Relaxed surfaces of Zr3CuO (Cmcm)

Miller indices refer to the conventional cell with roughly a = 3.4 Å, b = 11.1 Å, c = 8.9 Å. A slab's termination, or an adsorbate's site, needn't be the most stable one. Unless it was free, the lattice is the bulk crystal's, which may come from another functional.

A (130) slab (10 Cu, 10 O and 30 Zr atoms), relaxed in r2SCAN:
50
Lattice="7.4961 0 0 0 8.8106 0 0 0 26.2112" pbc="T T F"
Cu 2.053 6.608 7.625
Zr 4.742 6.608 7.897
Zr 7.432 4.863 7.995
Zr 7.432 8.353 7.995
O 5.266 0.001 8.074
O 5.266 4.405 8.074
Zr 3.093 0.525 8.466
Zr 3.093 3.881 8.466
Cu 0.95 2.203 8.573
Zr 5.713 2.203 8.718
Cu 7.317 6.608 9.927
Zr 2.534 6.608 10.156
Zr 5.205 4.884 10.411
Zr 5.205 8.332 10.411
O 2.975 0.026 10.624
O 2.975 4.379 10.624
Zr 0.741 0.499 10.819
Zr 0.741 3.907 10.819
Zr 3.484 2.203 11.056
Cu 6.157 2.203 11.365
Cu 4.948 6.608 12.513
Zr 0.212 6.608 12.643
Zr 2.886 4.847 12.83
Zr 2.886 8.369 12.83
O 0.694 0 13.106
O 0.694 4.405 13.106
Zr 5.999 0.442 13.381
Zr 5.999 3.963 13.381
Zr 1.177 2.203 13.568
Cu 3.937 2.203 13.698
Cu 2.727 6.608 14.846
Zr 5.401 6.608 15.155
Zr 0.647 4.904 15.392
Zr 0.647 8.312 15.392
O 5.909 4.432 15.587
O 5.909 8.784 15.587
Zr 3.679 0.479 15.8
Zr 3.679 3.927 15.8
Zr 6.35 2.203 16.055
Cu 1.568 2.203 16.284
Zr 3.172 6.608 17.493
Cu 0.438 6.608 17.638
Zr 5.792 4.93 17.746
Zr 5.792 8.286 17.746
O 3.619 -0.001 18.137
O 3.619 4.406 18.137
Zr 1.453 0.457 18.217
Zr 1.453 3.948 18.217
Zr 4.143 2.203 18.314
Cu 6.832 2.203 18.586

A (010) slab (12 Cu, 12 O and 36 Zr atoms), relaxed in r2SCAN:
60
Lattice="6.7322 0 0 0 8.8106 0 0 0 31.6218" pbc="T T F"
O 0.021 4.544 7.778
O 0.021 8.671 7.778
Zr 0.025 6.608 8.063
Zr 3.391 6.608 8.743
Zr 5.075 0.443 8.865
Zr 1.644 0.487 8.944
Zr 1.644 3.919 8.944
Zr 5.075 3.962 8.865
Cu 3.457 2.203 10.18
Cu 6.62 2.203 10.209
Cu 1.384 6.608 10.361
Cu 5.36 6.608 10.377
Zr 3.35 4.925 11.493
Zr 3.35 8.291 11.493
Zr 0.011 4.769 11.621
Zr 0.011 8.447 11.621
Zr 1.724 2.203 12.316
Zr 5.001 2.203 12.414
O 1.693 0.004 13.05
O 5.037 0.003 13.047
O 1.693 4.401 13.05
O 5.037 4.403 13.047
Zr 5.059 6.608 13.632
Zr 1.669 6.608 13.718
Zr 0.013 0.494 14.531
Zr 3.352 0.46 14.464
Zr 0.013 3.911 14.531
Zr 3.352 3.945 14.464
Cu 1.781 2.203 15.827
Cu 4.954 2.203 15.81
Cu 3.462 6.608 15.812
Cu 6.634 6.608 15.795
Zr 1.67 4.9 17.091
Zr 1.67 8.316 17.091
Zr 5.064 4.866 17.158
Zr 5.064 8.35 17.158
Zr 0.014 2.203 17.904
Zr 3.356 2.203 17.99
O 3.378 4.408 18.575
O 6.722 4.409 18.572
O 3.378 8.808 18.575
O 6.722 8.807 18.572
Zr 3.414 6.608 19.208
Zr 6.691 6.608 19.306
Zr 1.672 0.363 20.001
Zr 1.672 4.042 20.001
Zr 5.066 0.52 20.129
Zr 5.066 3.885 20.129
Cu 3.055 2.203 21.245
Cu 0.299 2.203 21.261
Cu 1.795 6.608 21.412
Cu 4.958 6.608 21.442
Zr 0.039 4.892 22.678
Zr 0.039 8.324 22.678
Zr 3.34 4.848 22.757
Zr 3.34 8.368 22.757
Zr 5.024 2.203 22.879
Zr 1.658 2.203 23.559
O 1.663 0.139 23.844
O 1.663 4.266 23.844

A (001) slab (8 Cu, 8 O and 24 Zr atoms), relaxed in r2SCAN:
40
Lattice="3.3661 0 0 0 11.0812 0 0 0 32.6213" pbc="T T F"
O 0 0.486 7.737
Zr 1.683 1.56 8.155
Zr 0 7.024 8.238
Zr 0 10.422 9.623
Zr 1.683 4.918 9.697
Cu 1.683 8.31 9.742
Cu 0 2.867 9.789
Zr 1.683 1.432 11.388
Zr 0 6.996 11.484
O 1.683 5.553 11.919
O 0 11.061 11.852
Zr 0 4.086 12.4
Zr 1.683 9.631 12.369
Zr 0 0.661 14.08
Cu 1.683 2.793 14.117
Zr 1.683 6.198 14.14
Cu 0 8.335 14.095
Zr 1.683 9.617 15.824
Zr 0 4.089 15.857
O 0 0.004 16.281
O 1.683 5.537 16.341
Zr 1.683 1.451 16.765
Zr 0 7.005 16.797
Cu 0 2.748 18.504
Zr 1.683 4.88 18.541
Cu 1.683 8.287 18.527
Zr 0 10.424 18.481
Zr 1.683 1.454 20.221
Zr 0 6.991 20.252
O 0 11.069 20.703
O 1.683 5.561 20.769
Zr 1.683 9.626 21.138
Zr 0 4.108 21.233
Cu 1.683 2.673 22.833
Zr 0 0.623 22.925
Cu 0 8.312 22.879
Zr 1.683 6.2 22.998
Zr 1.683 9.598 24.383
Zr 0 3.981 24.466
O 1.683 5.055 24.884

A (131) slab (10 Cu, 10 O and 30 Zr atoms), relaxed in r2SCAN with the first 19 atoms held:
50
Lattice="7.4961 0 0 2.2673 9.1552 0 0 0 26.3319" pbc="T T F"
O 5.229 7.803 11.266
Zr 3.019 8.19 11.649
Zr 3.445 0.648 12.289
Zr 5.172 3.417 12.34
Cu 6.151 0.596 12.471
O 2.962 2.887 12.464
Cu 7.268 5.178 12.456
Zr 0.751 2.358 12.587
Zr 2.478 5.127 12.639
Zr 5.172 6.74 13.278
O 2.962 7.127 13.661
Zr 8.248 7.514 14.043
Zr 2.904 2.741 14.734
Zr 3.445 9.127 14.683
O 0.694 2.211 14.858
Cu 5.001 4.502 14.851
Cu 6.151 9.075 14.865
Zr 5.98 1.681 14.982
Zr 7.707 4.451 15.033
O 7.515 4.326 7.606
Cu 3.356 2.046 7.663
Zr 2.227 4.865 7.75
Cu 4.369 6.571 7.718
Zr 0.687 2.159 7.832
Zr 5.357 3.734 7.917
Zr 7.018 6.448 8.02
Zr 2.219 8.077 8.534
O 7.507 8.407 8.877
Zr 5.281 8.916 9.261
Zr 5.736 1.257 9.773
Zr 7.432 4.098 10.016
Zr 3.005 3.02 10.127
O 5.237 3.545 10.113
Cu 2.016 5.886 10.12
Cu 0.962 1.24 10.206
Zr 4.753 5.824 10.212
Zr 7.436 7.427 10.934
Zr 2.925 6.041 15.733
O 8.198 6.448 16.043
Zr 5.963 6.863 16.409
Zr 8.73 8.459 17.021
Zr 0.642 2.129 17.084
Zr 3.715 1.01 17.262
O 5.903 1.466 17.332
Zr 5.479 3.711 17.287
Cu 3.874 8.514 17.264
Cu 2.732 3.847 17.413
Zr 8.035 5.418 17.976
O 5.855 5.558 18.352
Zr 3.881 6.247 18.55
